Relaxed surfaces of Ti3AlN2 (P63/mmc)

Miller indices refer to the conventional cell with roughly a = 3.0 Å, c = 18.5 Å. A slab's termination, or an adsorbate's site, needn't be the most stable one. Unless it was free, the lattice is the bulk crystal's, which may come from another functional.

A (0001) slab (2 Al, 4 N and 6 Ti atoms), relaxed in RPBE with the first 9 atoms held:
12
Lattice="3.0184 0 0 -1.5092 2.614 0 0 0 31.0637" pbc="T T F"
Ti 1.509 0.871 6.142
N 0 1.743 7.218
Ti 0 0 8.5
N 1.509 0.871 9.759
Ti 0 1.743 10.899
Al 0 0 13.154
Ti 0 1.743 15.409
N 1.509 0.871 16.55
Ti 0 0 17.809
N 0 1.743 19.064
Ti 1.509 0.871 20.227
Al 0 0 22.458

A (0001) slab with CO added as an adsorbate (6 Al, 1 C, 12 N, 1 O and 18 Ti atoms), relaxed in RPBE with the first 27 atoms held:
38
Lattice="0 5.228 0 -4.5276 2.614 0 0 0 31.0637" pbc="T T F"
Al 0 0 6.101
Al -1.509 2.614 6.101
Al -3.018 5.228 6.101
Ti -1.509 0.871 8.332
Ti -3.018 3.485 8.332
Ti 0 3.485 8.332
N -3.018 1.743 9.495
N 0 1.743 9.495
N -1.509 4.357 9.495
Ti 0 0 10.755
Ti -1.509 2.614 10.755
Ti -3.018 5.228 10.755
N -1.509 0.871 12.014
N -3.018 3.485 12.014
N 0 3.485 12.014
Ti -3.018 1.743 13.154
Ti 0 1.743 13.154
Ti -1.509 4.357 13.154
Al 0 0 15.409
Al -1.509 2.614 15.409
Al -3.018 5.228 15.409
Ti -3.018 1.743 17.664
Ti 0 1.743 17.664
Ti -1.509 4.357 17.664
N -1.509 0.871 18.805
N -3.018 3.485 18.805
N 0 3.485 18.805
Ti -4.516 2.621 20.033
Ti -1.511 2.612 20.048
Ti -3.022 5.228 20.047
N -0.009 1.733 21.327
N -1.505 4.36 21.314
N -3.033 6.97 21.327
Ti -3.132 3.421 22.546
Ti -0.032 3.539 22.495
Ti -1.479 6.047 22.491
C -4.462 2.654 23.769
O -1.055 4.623 24.106

A (0001) slab with CO added as an adsorbate (6 Al, 1 C, 12 N, 1 O and 18 Ti atoms), relaxed in RPBE with the first 27 atoms held:
38
Lattice="0 5.228 0 -4.5276 2.614 0 0 0 31.0637" pbc="T T F"
Al 0 0 6.101
Al -1.509 2.614 6.101
Al -3.018 5.228 6.101
Ti -1.509 0.871 8.332
Ti -3.018 3.485 8.332
Ti 0 3.485 8.332
N -3.018 1.743 9.495
N 0 1.743 9.495
N -1.509 4.357 9.495
Ti 0 0 10.755
Ti -1.509 2.614 10.755
Ti -3.018 5.228 10.755
N -1.509 0.871 12.014
N -3.018 3.485 12.014
N 0 3.485 12.014
Ti -3.018 1.743 13.154
Ti 0 1.743 13.154
Ti -1.509 4.357 13.154
Al 0 0 15.409
Al -1.509 2.614 15.409
Al -3.018 5.228 15.409
Ti -3.018 1.743 17.664
Ti 0 1.743 17.664
Ti -1.509 4.357 17.664
N -1.509 0.871 18.805
N -3.018 3.485 18.805
N 0 3.485 18.805
Ti -3.034 5.223 20.045
Ti -0.012 5.217 20.045
Ti -1.474 2.634 20.094
N -3.012 1.746 21.222
N -0.01 1.754 21.36
N -1.505 4.343 21.36
Ti -3.052 3.428 22.416
Ti -1.574 6.099 22.415
Ti -4.413 6.166 22.62
C -3.074 6.938 23.846
O -1.908 2.384 23.958
